Relaxed structures from a DFT study of In on Si's site at the antiphase boundary on (110) in SiC (F-43m)

They can include metastable forms and reference structures, such as a clean host or a free molecule. Learned potentials proposed many of the starting structures, and made any amorphous part.

A guest at one site (C176InSi175, charge -1), relaxed in r2SCAN:
352
Lattice="6.1609 -8.7129 0 6.1609 8.7129 0 0 0 34.0665" pbc="T T T"
Si 7.701 -6.351 0.634
Si 4.62 -1.974 0.649
Si 10.783 -1.974 0.649
C 3.096 -0.904 0.636
C 6.146 7.809 0.636
Si 4.624 -6.329 0.672
C 6.163 -5.241 0.674
Si 1.54 -1.972 0.656
Si 7.701 -1.976 0.673
C 6.162 -0.884 0.669
C 9.24 -0.884 0.669
Si 4.617 2.384 0.673
Si 7.701 2.385 0.672
C 3.079 3.472 0.674
C 6.161 3.475 0.673
C 9.242 3.475 0.673
C 1.54 1.155 2.005
Si 6.16 -8.526 2.183
Si 3.077 -4.138 2.221
Si 6.132 -4.126 2.225
Si 9.271 -4.126 2.225
C 7.701 -3.061 2.204
C 4.603 -3.031 2.183
Si 3.081 0.187 2.183
Si 6.157 0.21 2.22
Si 9.245 0.21 2.22
C 4.619 1.298 2.203
C 7.701 1.295 2.202
C 10.784 1.298 2.203
Si 6.165 4.575 2.221
C 4.639 5.681 2.183
C 7.701 5.663 2.198
Si 4.594 -6.305 3.74
In 7.701 -6.338 3.738
Si 1.54 -1.959 3.737
Si 4.61 -1.959 3.736
Si 7.701 -1.972 3.738
Si 10.793 -1.959 3.736
Si 4.648 2.408 3.74
Si 7.701 2.391 3.738
C 5.975 -5.104 3.78
C 3.077 -0.873 3.771
C 6.16 -0.882 3.773
C 9.242 -0.882 3.773
C 6.19 3.478 3.774
C 9.213 3.478 3.774
C 3.266 3.609 3.78
C 6.165 7.84 3.771
Si 3.076 -4.132 5.326
Si 6.128 -4.114 5.327
Si 9.275 -4.114 5.327
C 7.701 -3.06 5.255
C 4.598 -3.026 5.273
Si 6.157 0.215 5.327
Si 9.245 0.215 5.326
C 4.618 1.295 5.255
C 7.701 1.294 5.253
C 10.785 1.295 5.255
Si 6.166 4.581 5.326
C 4.644 5.687 5.273
C 7.701 5.663 5.258
Si 6.158 -8.528 5.366
Si 3.084 0.185 5.366
C 1.541 1.155 5.474
Si 4.624 -6.335 6.775
Si 7.701 -6.337 6.832
Si 1.54 -1.981 6.791
Si 4.626 -1.983 6.8
Si 7.701 -1.981 6.777
Si 10.777 -1.983 6.8
Si 4.618 2.378 6.775
Si 7.701 2.378 6.774
C 6.158 -5.236 6.913
C 6.163 -0.886 6.915
C 9.24 -0.886 6.915
C 3.084 3.477 6.913
C 6.161 3.47 6.911
C 9.241 3.47 6.911
C 3.1 -0.916 6.951
C 6.142 7.797 6.951
C 6.166 -4.564 8.411
C 3.079 -0.196 8.416
C 6.161 -0.198 8.402
C 9.241 -0.198 8.402
C 3.076 4.149 8.411
C 6.159 4.154 8.401
C 9.244 4.154 8.401
C 6.163 8.517 8.416
Si 4.63 -3.47 8.533
Si 7.701 -3.465 8.527
Si 4.619 0.897 8.527
Si 7.701 0.896 8.524
Si 10.784 0.897 8.527
Si 4.611 5.242 8.533
Si 7.701 5.247 8.528
Si 1.54 0.91 8.561
Si 6.165 -5.66 9.986
Si 3.079 -1.297 9.984
Si 6.161 -1.3 9.976
Si 9.242 -1.3 9.976
Si 3.077 3.053 9.986
Si 6.16 3.056 9.976
Si 9.243 3.056 9.976
Si 6.162 7.416 9.984
C 4.62 -2.381 10.06
C 7.701 -2.381 10.057
C 1.54 1.973 10.097
C 4.62 1.975 10.06
C 7.701 1.976 10.056
C 10.782 1.975 10.06
C 4.621 6.332 10.06
C 7.701 6.332 10.058
C 6.16 -4.559 11.54
C 3.081 -0.206 11.544
C 6.161 -0.204 11.535
C 9.241 -0.204 11.535
C 3.081 4.154 11.539
C 6.161 4.153 11.535
C 9.241 4.153 11.535
C 6.16 8.507 11.544
Si 4.62 -3.472 11.567
Si 7.701 -3.472 11.566
Si 1.54 0.88 11.586
Si 4.62 0.883 11.567
Si 7.701 0.883 11.564
Si 10.782 0.883 11.567
Si 4.621 5.241 11.567
Si 7.701 5.24 11.566
Si 6.161 -5.653 13.086
C 4.621 -2.385 13.106
C 7.701 -2.384 13.104
Si 3.081 -1.298 13.087
Si 6.161 -1.296 13.082
Si 9.241 -1.296 13.082
C 1.54 1.973 13.118
C 4.62 1.972 13.104
C 7.701 1.972 13.102
C 10.782 1.972 13.104
Si 3.08 3.06 13.086
Si 6.161 3.06 13.081
Si 9.242 3.06 13.081
C 4.62 6.328 13.106
C 7.701 6.328 13.105
Si 6.16 7.415 13.087
C 6.161 -4.561 14.632
Si 4.621 -3.473 14.634
Si 7.701 -3.472 14.633
C 3.08 -0.206 14.633
C 6.161 -0.205 14.63
C 9.241 -0.205 14.63
Si 1.54 0.884 14.641
Si 4.62 0.884 14.634
Si 7.701 0.884 14.632
Si 10.782 0.884 14.634
C 3.08 4.151 14.632
C 6.161 4.151 14.63
C 9.241 4.151 14.63
Si 4.62 5.24 14.634
Si 7.701 5.24 14.633
C 6.161 8.507 14.633
Si 6.161 -5.652 16.171
C 4.621 -2.384 16.174
C 7.701 -2.384 16.173
Si 3.08 -1.296 16.171
Si 6.161 -1.295 16.169
Si 9.241 -1.295 16.169
C 1.54 1.972 16.178
C 4.62 1.972 16.173
C 7.701 1.972 16.172
C 10.782 1.972 16.173
Si 3.08 3.061 16.171
Si 6.161 3.061 16.169
Si 9.241 3.061 16.169
C 4.621 6.328 16.174
C 7.701 6.328 16.173
Si 6.161 7.417 16.171
C 6.161 -4.562 17.716
Si 4.621 -3.473 17.707
Si 7.701 -3.472 17.707
C 3.08 -0.206 17.717
C 6.161 -0.206 17.715
C 9.241 -0.206 17.715
Si 1.54 0.884 17.709
Si 4.62 0.884 17.707
Si 7.701 0.884 17.706
Si 10.782 0.884 17.707
C 3.08 4.151 17.716
C 6.161 4.151 17.715
C 9.241 4.15 17.715
Si 4.62 5.24 17.707
Si 7.701 5.24 17.707
C 6.161 8.507 17.717
C 4.621 -2.385 19.241
C 7.701 -2.385 19.241
C 1.54 1.972 19.242
C 4.62 1.972 19.241
C 7.701 1.971 19.241
C 10.782 1.972 19.241
C 4.621 6.328 19.241
C 7.701 6.328 19.241
Si 6.161 -5.653 19.257
Si 3.08 -1.297 19.257
Si 6.161 -1.297 19.256
Si 9.241 -1.297 19.256
Si 3.08 3.059 19.257
Si 6.161 3.059 19.256
Si 9.241 3.059 19.256
Si 6.161 7.415 19.257
C 6.161 -4.561 20.808
Si 4.621 -3.474 20.772
Si 7.701 -3.474 20.772
C 3.08 -0.205 20.808
C 6.161 -0.204 20.808
C 9.241 -0.204 20.808
Si 1.54 0.882 20.773
Si 4.62 0.882 20.772
Si 7.701 0.882 20.772
Si 10.782 0.882 20.772
C 3.08 4.152 20.808
C 6.161 4.152 20.808
C 9.241 4.152 20.808
Si 4.621 5.239 20.772
Si 7.701 5.238 20.772
C 6.161 8.508 20.808
C 4.621 -2.383 22.284
C 7.701 -2.383 22.284
C 1.54 1.974 22.283
C 4.621 1.974 22.284
C 7.701 1.973 22.284
C 10.782 1.974 22.284
C 4.621 6.33 22.284
C 7.701 6.33 22.284
Si 6.161 -5.658 22.359
Si 3.08 -1.301 22.359
Si 6.161 -1.301 22.359
Si 9.241 -1.301 22.359
Si 3.08 3.055 22.359
Si 6.161 3.055 22.359
Si 9.241 3.055 22.359
Si 6.161 7.411 22.359
Si 4.621 -3.465 23.809
Si 7.701 -3.464 23.809
Si 1.54 0.892 23.807
Si 4.62 0.892 23.809
Si 7.701 0.892 23.809
Si 10.782 0.892 23.809
Si 4.621 5.248 23.809
Si 7.701 5.248 23.809
C 6.161 -4.559 23.936
C 3.08 -0.203 23.936
C 6.161 -0.202 23.937
C 9.241 -0.202 23.937
C 3.08 4.154 23.936
C 6.161 4.154 23.937
C 9.241 4.154 23.937
C 6.161 8.51 23.936
C 6.161 -5.247 25.421
C 3.081 -0.892 25.42
C 6.161 -0.891 25.422
C 9.241 -0.891 25.422
C 3.08 3.466 25.421
C 6.161 3.465 25.422
C 9.242 3.465 25.422
C 6.161 7.821 25.42
Si 4.621 -6.341 25.555
Si 7.701 -6.34 25.551
Si 1.54 -1.985 25.554
Si 4.621 -1.984 25.554
Si 7.701 -1.984 25.555
Si 10.782 -1.984 25.554
Si 4.621 2.372 25.555
Si 7.701 2.372 25.555
Si 6.161 -8.505 27.002
Si 3.081 -4.149 27.005
Si 6.161 -4.148 27.004
Si 9.242 -4.148 27.004
Si 3.08 0.208 27.002
Si 6.161 0.208 27.005
Si 9.242 0.208 27.005
Si 6.161 4.564 27.005
C 4.621 -3.067 27.073
C 7.701 -3.066 27.075
C 1.54 1.29 27.067
C 4.621 1.29 27.074
C 7.701 1.29 27.076
C 10.782 1.29 27.074
C 4.621 5.646 27.073
C 7.701 5.645 27.073
C 6.161 -5.245 28.549
C 3.081 -0.89 28.546
C 3.08 3.468 28.549
C 6.161 7.823 28.546
Si 4.621 -6.332 28.592
Si 7.701 -6.332 28.582
Si 1.54 -1.976 28.589
Si 4.621 -1.976 28.59
Si 7.701 -1.975 28.593
Si 10.782 -1.976 28.59
C 6.161 -0.888 28.552
C 9.242 -0.888 28.552
Si 4.62 2.381 28.592
Si 7.701 2.381 28.593
C 6.161 3.467 28.551
C 9.242 3.467 28.551
Si 6.162 -8.51 30.102
Si 3.081 -4.152 30.108
Si 6.161 -4.151 30.107
Si 9.242 -4.151 30.107
C 4.621 -3.064 30.116
C 7.701 -3.063 30.12
Si 3.08 0.203 30.102
Si 6.161 0.205 30.11
Si 9.242 0.205 30.11
C 1.54 1.29 30.101
C 4.62 1.292 30.119
C 7.701 1.292 30.121
C 10.782 1.292 30.119
Si 6.161 4.561 30.108
C 4.62 5.649 30.116
C 7.701 5.647 30.117
Si 7.701 -6.334 31.634
C 6.163 -5.243 31.64
C 3.082 -0.889 31.637
C 6.161 -0.886 31.648
C 9.241 -0.886 31.648
C 3.079 3.47 31.641
C 6.161 3.469 31.646
C 9.242 3.469 31.646
C 6.16 7.824 31.637
Si 4.623 -6.332 31.659
Si 1.54 -1.977 31.655
Si 4.622 -1.978 31.656
Si 7.701 -1.976 31.662
Si 10.781 -1.978 31.656
Si 4.619 2.381 31.659
Si 7.701 2.381 31.661
C 1.54 1.296 33.143
Si 6.164 -8.507 33.183
Si 3.083 -4.153 33.196
Si 6.165 -4.159 33.198
Si 9.238 -4.158 33.198
C 4.627 -3.072 33.182
C 7.701 -3.064 33.193
Si 3.078 0.205 33.183
Si 6.161 0.207 33.199
Si 9.242 0.207 33.199
C 4.621 1.295 33.191
C 7.701 1.296 33.194
C 10.782 1.295 33.191
Si 6.159 4.56 33.196
C 4.614 5.641 33.182
C 7.701 5.645 33.185

A guest at one site (C176InSi175, charge -1), relaxed in r2SCAN:
352
Lattice="6.1609 -8.7129 0 6.1609 8.7129 0 0 0 34.0665" pbc="T T T"
C 6.161 7.702 0.478
Si 1.539 -1.99 0.636
Si 10.782 -1.99 0.636
Si 4.59 -6.302 0.668
Si 7.731 -6.302 0.668
C 6.161 -5.237 0.674
Si 4.617 -1.97 0.67
Si 7.705 -1.97 0.67
C 3.079 -0.881 0.675
C 6.161 -0.883 0.675
C 9.243 -0.881 0.675
Si 4.625 2.396 0.671
Si 7.697 2.396 0.671
C 3.1 3.507 0.654
C 6.161 3.487 0.671
C 9.222 3.507 0.654
In 6.161 -8.515 2.235
Si 3.07 -4.136 2.223
Si 6.161 -4.149 2.222
Si 9.251 -4.136 2.223
C 4.62 -3.058 2.206
C 7.702 -3.058 2.206
Si 3.107 0.234 2.222
Si 6.161 0.215 2.222
Si 9.214 0.234 2.222
C 4.65 1.303 2.206
C 7.672 1.303 2.205
C 1.727 1.433 2.204
C 10.595 1.433 2.204
Si 6.161 4.578 2.223
C 4.626 5.667 2.208
C 7.696 5.667 2.208
Si 4.59 -6.302 3.74
Si 7.732 -6.302 3.74
Si 4.617 -1.97 3.74
Si 7.705 -1.97 3.741
Si 4.624 2.396 3.739
Si 7.697 2.396 3.739
C 6.161 -5.24 3.776
Si 1.541 -1.992 3.782
Si 10.781 -1.992 3.782
C 3.078 -0.883 3.779
C 6.161 -0.885 3.777
C 9.243 -0.883 3.779
C 3.099 3.502 3.798
C 6.161 3.483 3.782
C 9.223 3.502 3.798
C 6.161 7.692 3.994
Si 3.081 -4.149 5.35
Si 6.161 -4.146 5.325
C 4.621 -3.063 5.261
C 7.7 -3.063 5.261
Si 3.077 0.215 5.325
Si 6.161 0.214 5.325
Si 9.245 0.215 5.325
C 1.539 1.296 5.256
C 4.621 1.297 5.256
C 7.701 1.297 5.256
C 10.782 1.296 5.256
Si 6.161 4.567 5.342
C 4.604 5.626 5.297
C 7.717 5.626 5.296
Si 6.161 -8.516 5.371
Si 9.24 -4.149 5.35
Si 4.627 -6.347 6.781
Si 7.695 -6.347 6.781
Si 1.538 -1.977 6.792
Si 4.62 -1.98 6.778
Si 7.701 -1.98 6.778
Si 10.784 -1.977 6.792
Si 4.618 2.371 6.781
Si 7.703 2.371 6.781
C 6.161 -5.247 6.914
C 3.081 -0.887 6.916
C 6.161 -0.887 6.914
C 9.241 -0.887 6.916
C 3.072 3.455 6.928
C 6.161 3.46 6.922
C 9.249 3.455 6.928
C 6.161 7.837 6.965
C 6.161 -4.559 8.401
C 3.079 -0.202 8.404
C 6.161 -0.202 8.402
C 9.243 -0.202 8.405
C 3.079 4.152 8.408
C 6.161 4.154 8.405
C 9.242 4.152 8.408
C 6.161 8.507 8.441
Si 4.621 -3.465 8.526
Si 7.701 -3.465 8.526
Si 1.535 0.891 8.536
Si 4.619 0.891 8.527
Si 7.702 0.891 8.527
Si 10.787 0.891 8.536
Si 4.62 5.25 8.532
Si 7.702 5.25 8.532
Si 6.161 -5.657 9.978
Si 3.079 -1.302 9.978
Si 6.161 -1.302 9.976
Si 9.242 -1.302 9.978
Si 3.08 3.056 9.981
Si 6.161 3.055 9.978
Si 9.241 3.056 9.981
Si 6.161 7.409 9.995
C 4.621 -2.384 10.056
C 7.701 -2.383 10.056
C 1.541 1.976 10.062
C 4.621 1.973 10.057
C 7.701 1.973 10.057
C 10.781 1.976 10.062
C 4.62 6.327 10.065
C 7.702 6.327 10.065
C 6.161 -4.561 11.535
C 3.08 -0.205 11.535
C 6.161 -0.206 11.533
C 9.242 -0.205 11.535
C 6.161 4.15 11.537
C 3.08 4.151 11.538
C 9.242 4.151 11.538
C 6.161 8.508 11.545
Si 4.621 -3.475 11.565
Si 7.701 -3.475 11.565
Si 1.54 0.882 11.568
Si 4.621 0.882 11.565
Si 7.701 0.882 11.565
Si 10.782 0.882 11.569
Si 4.62 5.237 11.57
Si 7.702 5.237 11.57
Si 6.161 -5.654 13.082
C 4.621 -2.385 13.102
C 7.701 -2.385 13.102
Si 3.08 -1.298 13.082
Si 6.161 -1.298 13.081
Si 9.242 -1.298 13.082
C 1.54 1.971 13.105
C 4.621 1.97 13.102
C 7.701 1.97 13.102
C 10.782 1.971 13.105
Si 3.08 3.058 13.083
Si 6.161 3.058 13.082
Si 9.242 3.058 13.083
C 4.621 6.327 13.105
C 7.701 6.327 13.105
Si 6.161 7.415 13.088
C 6.161 -4.563 14.628
Si 4.621 -3.473 14.632
Si 7.701 -3.473 14.632
C 3.08 -0.207 14.629
C 6.161 -0.207 14.628
C 9.242 -0.207 14.629
Si 1.54 0.883 14.634
Si 4.621 0.883 14.632
Si 7.701 0.883 14.632
Si 10.782 0.883 14.634
C 3.081 4.15 14.629
C 6.161 4.149 14.629
C 9.241 4.15 14.629
Si 4.621 5.239 14.634
Si 7.701 5.239 14.634
C 6.161 8.506 14.633
Si 6.161 -5.653 16.169
C 4.621 -2.385 16.171
C 7.701 -2.385 16.171
Si 3.08 -1.297 16.169
Si 6.161 -1.297 16.168
Si 9.242 -1.297 16.169
C 1.54 1.971 16.172
C 4.621 1.971 16.171
C 7.701 1.971 16.171
C 10.782 1.971 16.172
Si 3.08 3.06 16.169
Si 6.161 3.059 16.169
Si 9.242 3.06 16.169
C 4.621 6.327 16.172
C 7.701 6.327 16.172
Si 6.161 7.416 16.171
C 6.161 -4.563 17.713
Si 4.621 -3.473 17.705
Si 7.701 -3.473 17.705
C 3.08 -0.207 17.713
C 6.161 -0.207 17.713
C 9.242 -0.207 17.713
Si 1.54 0.883 17.706
Si 4.621 0.883 17.705
Si 7.701 0.883 17.705
Si 10.782 0.883 17.706
C 3.081 4.15 17.714
C 6.161 4.15 17.714
C 9.241 4.15 17.714
Si 4.621 5.239 17.706
Si 7.701 5.239 17.706
C 6.161 8.506 17.714
C 4.621 -2.385 19.239
C 7.701 -2.386 19.239
C 1.54 1.971 19.239
C 4.621 1.971 19.239
C 7.701 1.971 19.239
C 10.782 1.971 19.239
C 4.621 6.327 19.239
C 7.701 6.327 19.239
Si 6.161 -5.654 19.255
Si 3.08 -1.298 19.256
Si 6.161 -1.298 19.255
Si 9.242 -1.298 19.256
Si 3.08 3.059 19.256
Si 6.161 3.058 19.256
Si 9.241 3.059 19.256
Si 6.161 7.415 19.256
C 6.161 -4.561 20.806
Si 4.621 -3.474 20.772
Si 7.701 -3.474 20.772
C 3.08 -0.205 20.806
C 6.161 -0.205 20.806
C 9.242 -0.205 20.806
Si 1.54 0.882 20.771
Si 4.621 0.882 20.772
Si 7.701 0.882 20.772
Si 10.782 0.882 20.771
C 3.081 4.151 20.806
C 6.161 4.151 20.806
C 9.241 4.151 20.806
Si 4.621 5.238 20.771
Si 7.701 5.238 20.771
C 6.161 8.508 20.805
C 4.621 -2.383 22.283
C 7.701 -2.383 22.283
C 1.54 1.974 22.282
C 4.621 1.973 22.282
C 7.701 1.973 22.282
C 10.782 1.974 22.282
C 4.621 6.33 22.281
C 7.701 6.33 22.281
Si 6.161 -5.658 22.358
Si 3.08 -1.301 22.358
Si 6.161 -1.301 22.359
Si 9.242 -1.301 22.358
Si 3.081 3.055 22.358
Si 6.161 3.055 22.358
Si 9.241 3.055 22.358
Si 6.161 7.411 22.357
Si 4.621 -3.464 23.809
Si 7.701 -3.464 23.809
Si 1.54 0.892 23.807
Si 4.621 0.892 23.809
Si 7.701 0.892 23.809
Si 10.782 0.892 23.807
Si 4.621 5.248 23.807
Si 7.701 5.248 23.807
C 6.161 -4.558 23.935
C 3.08 -0.202 23.935
C 6.161 -0.202 23.936
C 9.242 -0.202 23.935
C 3.08 4.154 23.934
C 6.161 4.154 23.935
C 9.241 4.154 23.934
C 6.161 8.51 23.931
C 6.161 -5.246 25.421
C 3.08 -0.89 25.42
C 6.161 -0.891 25.421
C 9.241 -0.89 25.42
C 3.08 3.466 25.419
C 6.161 3.465 25.42
C 9.242 3.466 25.419
C 6.161 7.823 25.414
Si 4.621 -6.34 25.553
Si 7.701 -6.34 25.553
Si 1.54 -1.983 25.551
Si 4.621 -1.983 25.555
Si 7.701 -1.984 25.555
Si 10.782 -1.983 25.551
Si 4.62 2.372 25.554
Si 7.701 2.372 25.554
Si 6.161 -8.504 26.995
Si 3.081 -4.148 27.002
Si 6.161 -4.147 27.005
Si 9.241 -4.148 27.002
Si 3.08 0.209 27.004
Si 6.161 0.209 27.006
Si 9.242 0.209 27.004
Si 6.161 4.565 27.003
C 4.62 -3.065 27.075
C 7.701 -3.065 27.075
C 1.54 1.292 27.071
C 4.62 1.291 27.074
C 7.701 1.291 27.074
C 10.782 1.292 27.071
C 4.62 5.646 27.069
C 7.701 5.646 27.069
C 3.08 -0.887 28.55
C 9.242 -0.887 28.55
C 3.08 3.469 28.547
C 6.161 3.468 28.548
C 9.242 3.469 28.547
C 6.161 7.824 28.531
Si 4.621 -6.33 28.59
Si 7.701 -6.33 28.59
C 6.161 -5.242 28.551
Si 1.54 -1.975 28.585
Si 4.62 -1.974 28.593
Si 7.701 -1.974 28.593
Si 10.782 -1.975 28.585
C 6.161 -0.887 28.552
Si 4.62 2.382 28.592
Si 7.701 2.382 28.592
Si 6.161 -8.507 30.084
Si 3.081 -4.152 30.106
Si 9.24 -4.152 30.106
Si 6.161 -4.15 30.112
C 4.621 -3.061 30.121
C 7.701 -3.061 30.121
Si 3.079 0.207 30.109
Si 6.161 0.207 30.11
Si 9.243 0.207 30.109
C 1.539 1.294 30.113
C 4.62 1.294 30.119
C 7.702 1.294 30.119
C 10.783 1.294 30.113
Si 6.161 4.562 30.106
C 4.619 5.648 30.11
C 7.702 5.648 30.11
C 6.161 -5.241 31.648
Si 1.537 -1.972 31.647
Si 10.784 -1.972 31.647
C 3.08 -0.881 31.647
C 6.161 -0.881 31.65
C 9.242 -0.881 31.647
C 3.074 3.465 31.638
C 6.161 3.468 31.642
C 9.247 3.465 31.638
C 6.161 7.833 31.599
Si 4.624 -6.335 31.659
Si 7.698 -6.335 31.659
Si 4.62 -1.971 31.662
Si 7.702 -1.971 31.662
Si 4.619 2.382 31.66
Si 7.703 2.382 31.659
Si 6.161 -8.524 33.162
Si 3.078 -4.147 33.179
Si 6.161 -4.15 33.201
Si 9.244 -4.147 33.179
C 4.621 -3.059 33.192
C 7.7 -3.059 33.192
Si 3.077 0.209 33.202
Si 6.161 0.21 33.202
Si 9.245 0.209 33.202
C 1.539 1.298 33.194
C 4.621 1.299 33.196
C 7.701 1.299 33.196
C 10.783 1.298 33.194
Si 6.161 4.567 33.187
C 4.607 5.635 33.162
C 7.715 5.635 33.162
